Relaxed structures: In0.75Al0.125Ga0.125As/In0.75Al0.25As0.125P0.875 on In0.625Al0.375As(001)

Each layer is strained to the substrate's lattice, and an alloy is one quasirandom cell.

Bulk In0.75Al0.125Ga0.125As, strained in its (001) plane (2 Al, 16 As, 2 Ga and 12 In atoms), relaxed in r2SCAN+rVV10:
32
Lattice="8.3835 0 0 0 8.3835 0 0 0 12.0599" pbc="T T T"
Ga 4.228 4.228 0.759
In 8.35 4.232 0.755
Al 4.226 8.35 0.761
In 8.348 8.344 0.758
As 2.193 4.204 2.146
As 2.194 8.373 2.144
As 6.192 4.286 2.259
As 6.187 8.285 2.258
In 2.13 2.096 3.712
In 6.257 2.093 3.716
In 2.12 6.289 3.713
Ga 6.244 6.287 3.71
As 8.275 6.286 5.13
As 8.375 2.096 5.247
As 4.286 6.288 5.186
As 4.201 2.095 5.303
In 4.229 4.23 6.789
In 8.34 4.229 6.776
In 4.229 8.345 6.79
In 8.339 8.345 6.777
As 2.102 4.202 8.29
As 2.101 8.374 8.291
As 6.276 4.294 8.41
As 6.275 8.28 8.412
In 2.149 2.098 9.856
In 6.253 2.097 9.852
In 2.139 6.287 9.853
Al 6.253 6.285 9.855
As 8.287 6.289 11.215
As 8.382 2.096 11.334
As 4.293 6.292 11.394
As 4.216 2.095 11.509

Bulk In0.75Al0.25As0.125P0.875, strained in its (001) plane (4 Al, 2 As, 12 In and 14 P atoms), relaxed in r2SCAN+rVV10:
32
Lattice="8.3835 0 0 0 8.3835 0 0 0 11.3073" pbc="T T T"
In 4.297 4.211 0.7
In 8.281 4.215 0.681
In 4.25 8.364 0.74
In 8.321 8.356 0.721
As 2.09 4.205 2.077
P 2.096 8.364 2.107
P 6.299 4.195 2.295
P 6.283 8.374 2.316
Al 6.315 2.105 3.541
In 2.075 2.068 3.565
In 2.116 6.308 3.59
Al 6.278 6.27 3.567
P 8.266 2.09 4.904
P 4.305 6.191 4.949
P 8.277 6.293 4.865
As 4.312 2.192 4.987
In 8.33 4.213 6.336
In 8.32 8.362 6.346
Al 4.242 4.258 6.372
In 4.246 8.325 6.373
P 2.19 4.206 7.641
P 2.086 8.379 7.729
P 6.19 4.307 7.786
P 6.291 8.276 7.875
In 2.115 2.12 9.15
In 6.269 2.112 9.148
In 2.106 6.271 9.166
Al 6.274 6.279 9.167
P 4.31 6.297 10.529
P 8.262 6.283 10.496
P 4.207 2.088 10.614
P 8.368 2.096 10.581

A superlattice of the two layers (9 Al, 28 As, 4 Ga, 35 In and 20 P atoms), relaxed in r2SCAN:
96
Lattice="8.3835 0 0 0 8.3835 0 0 0 35.0588" pbc="T T T"
In 8.327 4.209 0.697
Ga 4.254 4.259 0.74
In 8.308 8.371 0.721
Al 4.255 8.323 0.762
As 2.179 0.003 2.086
As 2.184 4.193 2.084
As 6.204 4.291 2.253
As 6.192 8.286 2.274
In 2.132 2.097 3.675
In 6.257 2.102 3.711
In 2.107 6.289 3.653
Ga 6.257 6.285 3.707
As 4.269 6.286 5.15
As 8.289 6.284 5.117
As 0.001 2.097 5.228
As 4.193 2.096 5.284
In 4.22 4.234 6.768
In 8.344 4.227 6.762
In 4.22 8.34 6.768
In 8.343 8.346 6.762
As 2.1 4.199 8.279
As 2.1 8.374 8.281
As 6.272 4.293 8.39
As 6.27 8.279 8.393
In 2.146 2.098 9.847
In 6.251 2.097 9.842
In 2.138 6.283 9.839
Al 6.252 6.283 9.841
As 8.287 6.283 11.203
As 8.382 2.097 11.331
As 4.29 6.286 11.38
As 4.211 2.096 11.502
Ga 4.224 4.228 12.821
In 8.352 4.235 12.817
Al 4.216 8.345 12.803
In 8.357 8.337 12.807
As 2.194 4.213 14.222
As 2.198 8.357 14.207
As 6.19 4.285 14.32
As 6.182 8.278 14.283
In 6.253 2.071 15.749
In 2.135 2.088 15.768
In 2.134 6.291 15.813
Ga 6.236 6.301 15.757
As 8.252 6.31 17.184
As 8.366 2.066 17.277
As 4.316 6.301 17.284
As 4.215 2.075 17.352
In 4.307 4.202 18.842
In 8.271 4.215 18.765
In 4.256 8.365 18.901
In 8.317 8.351 18.861
As 2.077 4.204 20.19
P 2.092 8.36 20.253
P 6.315 4.193 20.427
P 6.29 8.372 20.47
In 2.071 2.074 21.701
Al 6.323 2.108 21.688
In 2.114 6.296 21.727
Al 6.284 6.265 21.713
P 8.28 6.291 23.013
P 8.269 2.09 23.052
As 4.31 2.195 23.125
P 4.305 6.187 23.091
In 8.331 4.213 24.485
Al 4.242 4.258 24.519
In 4.245 8.327 24.516
In 8.321 8.361 24.495
P 2.19 4.206 25.788
P 6.19 4.307 25.933
P 2.086 8.38 25.881
P 6.292 8.276 26.026
In 2.111 2.124 27.304
In 6.273 2.115 27.302
In 2.103 6.268 27.317
Al 6.276 6.276 27.319
P 8.369 2.111 28.747
P 4.31 6.295 28.675
P 8.262 6.274 28.658
P 4.206 2.095 28.763
In 4.292 4.215 30.162
In 8.282 4.22 30.185
In 4.248 8.366 30.186
In 8.321 8.358 30.176
As 2.108 4.21 31.577
P 2.099 8.365 31.554
P 6.271 4.203 31.783
P 6.277 8.377 31.759
In 2.102 2.05 33.04
Al 6.301 2.092 33.002
Al 6.264 6.296 33.039
In 2.139 6.334 33.07
P 8.265 2.088 34.33
P 8.275 6.3 34.306
As 4.326 2.084 34.507
P 4.314 6.306 34.479
